Relaxed surfaces of NiZr2N2Se2 (R-3m)

Miller indices refer to the conventional cell with roughly a = 3.6 Å, c = 27.6 Å. A slab's termination, or an adsorbate's site, needn't be the most stable one. Unless it was free, the lattice is the bulk crystal's, which may come from another functional.

A (0001) slab with H added as an adsorbate (1 H, 16 N, 8 Ni, 16 Se and 16 Zr atoms, net moment 5.1 μB), relaxed in r2SCAN with the first 30 atoms held:
57
Lattice="3.6632 6.3448 0 -3.6632 6.3448 0 0 0 33.8748" pbc="T T F"
Ni 0 2.042 6.896
Ni 0 8.386 6.896
Se -1.832 3.265 7.438
Se 1.832 3.265 7.438
Se 0 6.252 7.635
Se 0 12.596 7.635
Zr -1.832 5.311 9.626
Zr 1.832 5.311 9.626
Zr 0 2.095 9.7
Zr 0 8.44 9.7
N 0 4.209 10.058
N -1.832 7.423 10.109
N 1.832 7.423 10.109
N 0 10.553 10.058
N -1.832 5.291 11.824
N 1.832 5.291 11.824
N 0 2.114 11.867
N 0 8.459 11.867
Zr 0 4.235 12.231
Zr 0 10.58 12.231
Zr -1.832 7.4 12.267
Zr 1.832 7.4 12.267
Se -1.832 3.179 14.305
Se 1.832 3.179 14.305
Se 0 6.339 14.31
Se 0 12.684 14.31
Ni 0 4.23 15.687
Ni -1.832 7.402 15.687
Ni 1.832 7.402 15.687
Ni 0 10.575 15.687
Se 0.003 2.123 17.061
Se -1.832 5.284 17.063
Se 1.832 5.275 17.066
Se -0.003 8.468 17.061
Zr -1.832 7.401 19.127
Zr 1.832 7.409 19.085
Zr 0.003 4.222 19.155
Zr -0.003 10.566 19.155
N -1.832 3.177 19.542
N 0.003 6.344 19.498
N 3.661 6.344 19.498
N -1.832 9.504 19.573
N 1.832 7.39 21.232
N -0.002 4.259 21.331
N -1.832 7.353 21.295
N 0.002 10.604 21.332
Zr 0.03 6.367 21.666
Zr 3.633 6.367 21.666
Zr 1.832 9.472 21.745
Zr -1.832 9.499 21.787
Se 0.02 2.195 23.723
Se -0.02 8.539 23.723
Se 1.831 5.389 23.972
Se -1.832 4.638 24.186
Ni -3.253 6.371 24.357
Ni -0.41 6.371 24.357
H -1.832 7.02 24.762

A (0001) slab with H added as an adsorbate (1 H, 16 N, 8 Ni, 16 Se and 16 Zr atoms, net moment 4 μB), relaxed in r2SCAN with the first 30 atoms held:
57
Lattice="3.6632 6.3448 0 -3.6632 6.3448 0 0 0 33.8748" pbc="T T F"
Ni 0 2.042 6.896
Ni 0 8.386 6.896
Se -1.832 3.265 7.438
Se 1.832 3.265 7.438
Se 0 6.252 7.635
Se 0 12.596 7.635
Zr -1.832 5.311 9.626
Zr 1.832 5.311 9.626
Zr 0 2.095 9.7
Zr 0 8.44 9.7
N 0 4.209 10.058
N -1.832 7.423 10.109
N 1.832 7.423 10.109
N 0 10.553 10.058
N -1.832 5.291 11.824
N 1.832 5.291 11.824
N 0 2.114 11.867
N 0 8.459 11.867
Zr 0 4.235 12.231
Zr 0 10.58 12.231
Zr -1.832 7.4 12.267
Zr 1.832 7.4 12.267
Se -1.832 3.179 14.305
Se 1.832 3.179 14.305
Se 0 6.339 14.31
Se 0 12.684 14.31
Ni 0 4.23 15.687
Ni -1.832 7.402 15.687
Ni 1.832 7.402 15.687
Ni 0 10.575 15.687
Se 0 2.122 17.064
Se -1.832 5.279 17.07
Se 1.832 5.279 17.07
Se 0 8.468 17.066
Zr 0 4.228 19.145
Zr -1.833 7.406 19.102
Zr 1.833 7.406 19.102
Zr 0 10.57 19.15
N 0 0 19.506
N 0 6.348 19.501
N -1.828 3.172 19.556
N 1.828 3.172 19.556
N 0 4.262 21.33
N -1.829 7.381 21.257
N 1.829 7.381 21.257
N 0 10.595 21.326
Zr 0 0.02 21.672
Zr 0 6.375 21.664
Zr -1.838 9.484 21.752
Zr 1.838 9.484 21.752
Se 0 2.128 23.701
Se 0 8.602 23.729
Se -1.773 5.207 23.964
Se 1.773 5.207 23.964
Ni 0 6.492 24.5
Ni 0 12.659 24.519
H 0 11.506 25.38

A (0001) slab with OH added as an adsorbate (1 H, 16 N, 8 Ni, 1 O, 16 Se and 16 Zr atoms, net moment 1.7 μB), relaxed in r2SCAN with the first 30 atoms held:
58
Lattice="3.6632 6.3448 0 -3.6632 6.3448 0 0 0 33.8748" pbc="T T F"
Ni 0 2.042 6.896
Ni 0 8.386 6.896
Se -1.832 3.265 7.438
Se 1.832 3.265 7.438
Se 0 6.252 7.635
Se 0 12.596 7.635
Zr -1.832 5.311 9.626
Zr 1.832 5.311 9.626
Zr 0 2.095 9.7
Zr 0 8.44 9.7
N 0 4.209 10.058
N -1.832 7.423 10.109
N 1.832 7.423 10.109
N 0 10.553 10.058
N -1.832 5.291 11.824
N 1.832 5.291 11.824
N 0 2.114 11.867
N 0 8.459 11.867
Zr 0 4.235 12.231
Zr 0 10.58 12.231
Zr -1.832 7.4 12.267
Zr 1.832 7.4 12.267
Se -1.832 3.179 14.305
Se 1.832 3.179 14.305
Se 0 6.339 14.31
Se 0 12.684 14.31
Ni 0 4.23 15.687
Ni -1.832 7.402 15.687
Ni 1.832 7.402 15.687
Ni 0 10.575 15.687
Se 0.001 2.12 17.053
Se -1.832 5.283 17.059
Se 1.832 5.284 17.056
Se -0.001 8.464 17.053
Zr -1.832 7.401 19.122
Zr 1.832 7.408 19.127
Zr -0.006 4.232 19.16
Zr 0.006 10.576 19.16
N 1.832 3.174 19.546
N 0.003 6.347 19.521
N 3.661 6.347 19.521
N 1.832 9.516 19.541
N -0.023 4.253 21.316
N -1.832 7.376 21.256
N 1.832 7.397 21.264
N 0.023 10.598 21.316
Zr -0.001 0.025 21.709
Zr 0.001 6.37 21.709
Zr -1.832 9.481 21.737
Zr 1.832 9.493 21.764
Se -0.003 2.228 23.704
Se 1.832 5.139 23.689
Se 0.003 8.573 23.704
Se -1.832 5.432 24.046
Ni 0.246 6.505 24.772
Ni 3.417 6.505 24.772
O 1.832 6.938 25.875
H 1.832 7.871 26.119

A (0001) slab with OH added as an adsorbate (1 H, 16 N, 8 Ni, 1 O, 16 Se and 16 Zr atoms, net moment 2.4 μB), relaxed in r2SCAN with the first 30 atoms held:
58
Lattice="3.6632 6.3448 0 -3.6632 6.3448 0 0 0 33.8748" pbc="T T F"
Ni 0 2.042 6.896
Ni 0 8.386 6.896
Se -1.832 3.265 7.438
Se 1.832 3.265 7.438
Se 0 6.252 7.635
Se 0 12.596 7.635
Zr -1.832 5.311 9.626
Zr 1.832 5.311 9.626
Zr 0 2.095 9.7
Zr 0 8.44 9.7
N 0 4.209 10.058
N -1.832 7.423 10.109
N 1.832 7.423 10.109
N 0 10.553 10.058
N -1.832 5.291 11.824
N 1.832 5.291 11.824
N 0 2.114 11.867
N 0 8.459 11.867
Zr 0 4.235 12.231
Zr 0 10.58 12.231
Zr -1.832 7.4 12.267
Zr 1.832 7.4 12.267
Se -1.832 3.179 14.305
Se 1.832 3.179 14.305
Se 0 6.339 14.31
Se 0 12.684 14.31
Ni 0 4.23 15.687
Ni -1.832 7.402 15.687
Ni 1.832 7.402 15.687
Ni 0 10.575 15.687
Se 0.01 2.114 17.053
Se -1.832 5.293 17.059
Se 1.832 5.283 17.054
Se -0.01 8.459 17.053
Zr -0.012 4.228 19.14
Zr 1.832 7.405 19.106
Zr 0.011 10.573 19.14
Zr -1.832 7.404 19.192
N 0.006 6.342 19.542
N 3.657 6.342 19.543
N 1.832 9.507 19.497
N 1.832 3.186 19.567
N 1.832 7.421 21.235
N -0.058 4.233 21.282
N -1.832 7.384 21.312
N 0.058 10.578 21.282
Zr 1.832 3.219 21.743
Zr 0.048 6.342 21.718
Zr 3.615 6.342 21.719
Zr 1.831 9.479 21.714
O 1.832 5.262 22.817
Se -0.023 2.292 23.725
Se 0.022 8.637 23.725
H 1.832 5.312 23.791
Se -1.831 5.416 24.016
Ni 0.109 0.345 24.867
Ni -0.108 6.69 24.867
Se 1.832 6.353 25.904

A (0001) slab (16 N, 8 Ni, 16 Se and 16 Zr atoms, net moment 2.3 μB), relaxed in r2SCAN with the first 30 atoms held:
56
Lattice="3.6632 6.3448 0 -3.6632 6.3448 0 0 0 33.8748" pbc="T T F"
Ni 0 2.042 6.896
Ni 0 8.386 6.896
Se -1.832 3.265 7.438
Se 1.832 3.265 7.438
Se 0 6.252 7.635
Se 0 12.596 7.635
Zr -1.832 5.311 9.626
Zr 1.832 5.311 9.626
Zr 0 2.095 9.7
Zr 0 8.44 9.7
N 0 4.209 10.058
N -1.832 7.423 10.109
N 1.832 7.423 10.109
N 0 10.553 10.058
N -1.832 5.291 11.824
N 1.832 5.291 11.824
N 0 2.114 11.867
N 0 8.459 11.867
Zr 0 4.235 12.231
Zr 0 10.58 12.231
Zr -1.832 7.4 12.267
Zr 1.832 7.4 12.267
Se -1.832 3.179 14.305
Se 1.832 3.179 14.305
Se 0 6.339 14.31
Se 0 12.684 14.31
Ni 0 4.23 15.687
Ni -1.832 7.402 15.687
Ni 1.832 7.402 15.687
Ni 0 10.575 15.687
Se 0 2.12 17.064
Se -1.832 5.28 17.068
Se 1.832 5.28 17.068
Se 0 8.465 17.064
Zr 0 4.226 19.145
Zr -1.832 7.406 19.109
Zr 1.832 7.406 19.108
Zr 0 10.57 19.145
N 0 0.002 19.508
N 0 6.346 19.508
N -1.832 9.515 19.55
N 1.832 9.515 19.551
N 0 4.252 21.316
N -1.832 7.384 21.266
N 1.832 7.384 21.266
N 0 10.597 21.316
Zr 0 0.02 21.674
Zr 0 6.365 21.674
Zr -1.832 9.495 21.75
Zr 1.832 9.495 21.75
Se 0 2.219 23.742
Se 0 8.563 23.742
Se -1.832 5.198 23.931
Se 1.832 5.199 23.929
Ni 0 0.086 24.486
Ni 0 6.431 24.486
